Relaxed crystal structures

Hf27C18N10 (P3m1), no spin, relaxed in r2SCAN:
{"group": "P3m1", "cell": {"a": 9.842, "c": 8.016}, "sites": [["Hf", "1a", 0, 0, 0.3139], ["Hf", "1b", "1/3", "2/3", 0.3093], ["Hf", "1c", "2/3", "1/3", 0.308], ["Hf", "6e", 0.3349, 0.0026, 0.3108], ["C", "1a", 0, 0, 0.8433], ["C", "1b", "1/3", "2/3", 0.8107], ["C", "1c", "2/3", "1/3", 0.8107], ["C", "6e", 0.3343, 0.0001, 0.8104], ["Hf", "3d", 0.112, 0.888, 0.6525], ["Hf", "3d", 0.4445, 0.5555, 0.6531], ["Hf", "3d", 0.7773, 0.2227, 0.6506], ["C", "3d", 0.112, 0.888, 0.1567], ["C", "3d", 0.4437, 0.5563, 0.1526], ["C", "3d", 0.776, 0.224, 0.1505], ["Hf", "3d", 0.2224, 0.7776, -0.0172], ["Hf", "3d", 0.5554, 0.4446, -0.0192], ["Hf", "3d", 0.8893, 0.1107, -0.018], ["N", "3d", 0.2229, 0.7771, 0.4846], ["N", "3d", 0.5557, 0.4443, 0.4811], ["N", "3d", 0.8703, 0.1297, 0.4688], ["N", "1a", 0, 0, 0.5701]]}

HfNF (P21/c), no spin, relaxed in r2SCAN:
{"group": "P2_1/c", "cell": {"a": 5.314, "b": 5.291, "c": 5.367, "beta": 99.91}, "sites": [["Hf", "4e", 0.3219, 0.0198, 0.2157], ["F", "4e", 0.0482, 0.3342, 0.3367], ["N", "4e", 0.4622, 0.753, 0.4914]]}

Hf27C18N9H (P3m1), no spin, relaxed in r2SCAN:
{"group": "P3m1", "cell": {"a": 9.788, "c": 7.991}, "sites": [["Hf", "1a", 0, 0, 0.3315], ["Hf", "1b", "1/3", "2/3", 0.326], ["Hf", "1c", "2/3", "1/3", 0.327], ["Hf", "6e", 0.334, 0.001, 0.327], ["C", "1a", 0, 0, 0.8417], ["C", "1b", "1/3", "2/3", 0.8264], ["C", "1c", "2/3", "1/3", 0.8268], ["C", "6e", 0.3325, -0.0006, 0.8256], ["Hf", "3d", 0.1095, 0.8905, 0.6685], ["Hf", "3d", 0.4444, 0.5556, 0.6687], ["Hf", "3d", 0.7778, 0.2222, 0.6687], ["C", "3d", 0.1109, 0.8891, 0.1718], ["C", "3d", 0.4441, 0.5559, 0.1692], ["C", "3d", 0.7772, 0.2228, 0.1686], ["Hf", "3d", 0.222, 0.778, -0.0026], ["Hf", "3d", 0.5552, 0.4448, -0.0021], ["Hf", "3d", 0.8893, 0.1107, -0.0011], ["N", "3d", 0.2222, 0.7778, 0.4992], ["N", "3d", 0.5558, 0.4442, 0.4973], ["N", "3d", 0.8799, 0.1201, 0.4933], ["H", "1a", 0, 0, 0.577]]}
